Relaxed structures: P-6m2 NbN(10-11) on I4/m Ti5Se4(110)

8 cells of NbN(10-11) on 4 of Ti5Se4(110), with [2-1-1-3] along [1-13]; the film is strained by +4.5% and +0.5% in the plane and −1.2% along its normal. The learned potential PET-MAD placed the film on the substrate, for up to three pairs of terminations. DFT then relaxed up to 6 Å on each side of the interface, with the rest of the substrate held and the rest of the film rigid, and the same atoms of each slab alone.

The interface (56 N, 56 Nb, 32 Se and 40 Ti atoms), relaxed in r2SCAN+rVV10:
184
Lattice="5.227 6.8293 0 -8.7117 6.8293 0 0 0 38.4" pbc="T T F"
Se -0.001 1.457 6.788
Se -5.228 8.286 6.788
Se -1.743 8.286 6.788
Se 1.741 8.286 6.788
Ti -6.971 6.421 7.092
Ti -3.487 6.422 7.092
Ti -0.002 6.422 7.092
Ti 3.483 6.422 7.092
Se -5.228 4.587 7.535
Se -1.743 4.587 7.535
Se 1.742 4.587 7.535
Se -3.485 11.416 7.535
Ti -1.743 2.245 8.56
Ti -6.97 9.075 8.56
Ti -3.485 9.075 8.56
Ti 0 9.075 8.56
Ti 0.001 0.012 9.065
Ti -5.226 6.841 9.065
Ti -1.741 6.841 9.065
Ti 1.743 6.841 9.065
Ti -3.485 4.64 9.469
Ti 0 4.64 9.469
Ti 3.484 4.64 9.469
Ti -1.743 11.469 9.469
Se -0.001 2.273 10.49
Se -5.228 9.102 10.49
Se -1.744 9.102 10.49
Se 1.741 9.102 10.49
Ti -6.969 7.276 11.223
Ti -3.485 7.276 11.223
Ti 0 7.276 11.223
Ti 3.485 7.276 11.223
Se -5.227 5.36 11.278
Se -1.742 5.36 11.278
Se 1.742 5.36 11.278
Se -3.485 12.189 11.278
Se -1.721 1.401 13.621
Ti -5.22 6.386 13.632
Ti -1.738 6.353 13.632
Se -6.961 8.293 13.629
Se -3.483 8.301 13.58
Se 0.021 8.261 13.599
Ti -3.46 13.19 13.64
Ti 1.741 6.329 13.656
Se -3.503 4.522 14.272
Se -1.777 11.393 14.334
Se 0.027 4.487 14.353
Se -5.211 11.378 14.389
Ti -1.76 9.012 15.376
Ti 1.821 8.963 15.418
Ti 0.01 2.123 15.507
Ti -5.179 9.027 15.481
Ti 0.064 6.726 15.797
Ti -6.915 6.837 15.843
Ti -3.524 6.796 15.756
Ti 3.465 6.77 15.874
Ti -1.791 4.394 16.165
Ti -5.25 4.53 16.161
Ti 1.771 4.543 16.319
Ti -3.464 11.467 16.311
Se 0.042 9.012 17.236
Se -3.36 9.132 17.417
Se -1.779 2.039 17.451
Se -6.872 9.037 17.477
Ti -1.672 7.19 17.728
Se -3.49 5.277 17.877
Se -0.211 5.058 17.988
Se -6.817 5.378 17.967
Se 3.441 5.443 18.116
Ti -5.037 7.306 18.104
Ti 0.186 0.426 18.233
Ti 1.33 7.125 18.342
Nb 0.696 3.764 20.135
Nb -4.998 5.362 20.145
Nb -2.382 8.846 20.116
Nb -3.858 11.403 20.134
Nb -3.428 2.903 20.163
Nb -0.865 6.361 20.215
Nb 3.321 7.273 20.179
Nb -6.537 8.152 20.164
N 1.39 6.09 20.42
N -8.374 6.912 20.382
N -4.295 7.698 20.381
N -1.24 2.587 20.544
N -0.12 8.544 20.532
N -5.816 10.262 20.529
N -2.764 5.113 20.597
N -1.684 11.064 20.574
Nb -0.048 1.564 22.009
Nb -1.585 4.097 22.024
Nb 2.555 4.981 21.974
Nb -7.251 5.819 21.986
Nb -3.135 6.658 21.992
Nb 1.035 7.536 22.012
Nb -4.636 9.233 21.985
Nb -0.508 10.051 22.008
N -3.51 2.884 22.299
N 0.626 3.767 22.293
N -5.056 5.46 22.32
N 3.251 7.16 22.33
N -6.554 8.007 22.341
N -2.426 8.848 22.304
N -3.953 11.438 22.284
N -0.912 6.321 22.366
Nb -2.317 1.878 23.903
Nb 1.826 2.739 23.892
Nb -3.856 4.443 23.899
Nb 0.298 5.301 23.895
Nb 4.435 6.151 23.889
Nb -5.373 7.004 23.892
Nb -1.24 7.853 23.902
Nb -2.763 10.413 23.89
N -0.118 1.512 24.209
N -1.649 4.067 24.216
N 2.498 4.925 24.195
N -7.315 5.774 24.201
N -3.182 6.629 24.209
N 0.97 7.488 24.213
N -4.691 9.195 24.201
N -0.561 10.044 24.209
Nb -0.445 3.065 25.774
Nb -1.969 5.626 25.774
Nb 2.169 6.479 25.774
Nb -7.632 7.333 25.774
Nb -3.494 8.187 25.774
Nb 0.644 9.04 25.774
Nb -5.018 10.748 25.774
Nb -0.88 11.601 25.774
N 1.756 2.694 26.091
N -3.907 4.401 26.091
N 0.231 5.255 26.091
N 4.369 6.109 26.091
N -5.432 6.962 26.091
N -1.294 7.816 26.091
N 2.845 8.67 26.091
N -2.818 10.377 26.091
Nb -2.703 3.397 27.66
Nb 1.436 4.25 27.66
Nb -4.227 5.958 27.66
Nb -0.089 6.811 27.66
Nb 4.049 7.665 27.66
Nb -5.752 8.518 27.66
Nb -1.614 9.372 27.66
Nb -3.138 11.933 27.66
N -0.513 3.018 27.967
N -2.038 5.579 27.967
N 2.1 6.433 27.967
N -7.701 7.287 27.967
N -3.563 8.14 27.967
N 0.576 8.994 27.967
N -5.087 10.701 27.967
N -0.949 11.555 27.967
Nb 0.684 2.011 29.563
Nb -0.841 4.572 29.563
Nb 3.297 5.426 29.563
Nb -6.503 6.279 29.563
Nb -2.365 7.133 29.563
Nb 1.773 7.987 29.563
Nb -3.89 9.694 29.563
Nb 0.248 10.548 29.563
N -2.771 3.351 29.862
N 1.367 4.205 29.862
N -4.295 5.912 29.862
N -0.157 6.766 29.862
N 3.981 7.619 29.862
N -5.82 8.473 29.862
N -1.682 9.327 29.862
N -3.206 11.888 29.862
Nb -1.496 2.409 31.405
Nb -3.021 4.97 31.405
Nb 1.117 5.824 31.405
Nb -4.545 7.531 31.405
Nb -0.407 8.385 31.405
Nb -6.07 10.092 31.405
Nb -1.932 10.946 31.405
Nb -3.456 13.507 31.405
N 0.504 1.886 31.661
N -1.02 4.447 31.661
N 3.118 5.3 31.661
N -6.683 6.154 31.661
N -2.545 7.008 31.661
N 1.593 7.861 31.661
N -4.069 9.569 31.661
N 0.069 10.422 31.661

The strained slab of P-6m2 NbN(10-11) alone (56 N and 56 Nb atoms), relaxed in r2SCAN+rVV10:
112
Lattice="5.227 6.8293 0 -8.7117 6.8293 0 0 0 25.6" pbc="T T F"
Nb -3.455 2.885 7.05
Nb 0.683 3.739 7.05
Nb -4.981 5.447 7.05
Nb -0.842 6.3 7.05
Nb 3.296 7.154 7.05
Nb -6.505 8.008 7.05
Nb -2.366 8.861 7.05
Nb -3.891 11.422 7.05
N -1.22 2.567 7.36
N -2.744 5.128 7.359
N 1.393 5.982 7.359
N -8.407 6.835 7.359
N -4.269 7.689 7.36
N -0.131 8.543 7.36
N -5.793 10.251 7.359
N -1.655 11.104 7.359
Nb -0.057 1.523 8.867
Nb -1.581 4.084 8.867
Nb 2.557 4.938 8.867
Nb -7.244 5.792 8.867
Nb -3.106 6.645 8.867
Nb 1.032 7.499 8.867
Nb -4.631 9.206 8.867
Nb -0.493 10.06 8.867
N -3.501 2.87 9.165
N 0.638 3.723 9.165
N -5.025 5.431 9.165
N -0.887 6.284 9.165
N 3.251 7.138 9.165
N -6.55 7.992 9.165
N -2.412 8.845 9.165
N -3.936 11.406 9.165
Nb -2.321 1.853 10.762
Nb 1.817 2.707 10.762
Nb -3.845 4.414 10.762
Nb 0.293 5.268 10.762
Nb 4.431 6.122 10.762
Nb -5.37 6.975 10.762
Nb -1.232 7.829 10.762
Nb -2.756 10.39 10.762
N -0.119 1.483 11.075
N -1.644 4.043 11.075
N 2.494 4.897 11.075
N -7.307 5.751 11.075
N -3.169 6.604 11.075
N 0.969 7.458 11.075
N -4.693 9.165 11.075
N -0.555 10.019 11.075
Nb -0.442 3.036 12.64
Nb -1.966 5.597 12.64
Nb 2.172 6.451 12.64
Nb -7.629 7.305 12.64
Nb -3.491 8.158 12.64
Nb 0.647 9.012 12.64
Nb -5.015 10.719 12.64
Nb -0.877 11.573 12.64
N 1.758 2.666 12.958
N -3.904 4.373 12.958
N 0.234 5.227 12.958
N 4.372 6.08 12.958
N -5.429 6.934 12.958
N -1.291 7.788 12.958
N 2.847 8.641 12.958
N -2.815 10.349 12.958
Nb -2.7 3.368 14.527
Nb 1.438 4.222 14.527
Nb -4.224 5.929 14.527
Nb -0.086 6.783 14.527
Nb 4.052 7.637 14.527
Nb -5.749 8.49 14.527
Nb -1.611 9.344 14.527
Nb -3.135 11.905 14.527
N -0.511 2.99 14.834
N -2.035 5.551 14.834
N 2.103 6.405 14.834
N -7.698 7.258 14.834
N -3.56 8.112 14.834
N 0.578 8.966 14.834
N -5.084 10.673 14.834
N -0.946 11.526 14.834
Nb 0.687 1.983 16.43
Nb -0.838 4.544 16.43
Nb 3.3 5.397 16.43
Nb -6.501 6.251 16.43
Nb -2.362 7.105 16.43
Nb 1.776 7.958 16.43
Nb -3.887 9.666 16.43
Nb 0.251 10.519 16.43
N -2.768 3.323 16.729
N 1.37 4.176 16.729
N -4.292 5.884 16.729
N -0.154 6.737 16.729
N 3.984 7.591 16.729
N -5.817 8.445 16.729
N -1.679 9.298 16.729
N -3.203 11.859 16.729
Nb -1.493 2.381 18.272
Nb -3.018 4.942 18.272
Nb 1.12 5.796 18.272
Nb -4.542 7.503 18.272
Nb -0.404 8.357 18.272
Nb -6.067 10.064 18.272
Nb -1.929 10.918 18.272
Nb -3.453 13.479 18.272
N 0.507 1.857 18.528
N -1.018 4.418 18.528
N 3.12 5.272 18.528
N -6.68 6.126 18.528
N -2.542 6.979 18.528
N 1.596 7.833 18.528
N -4.067 9.54 18.528
N 0.071 10.394 18.528
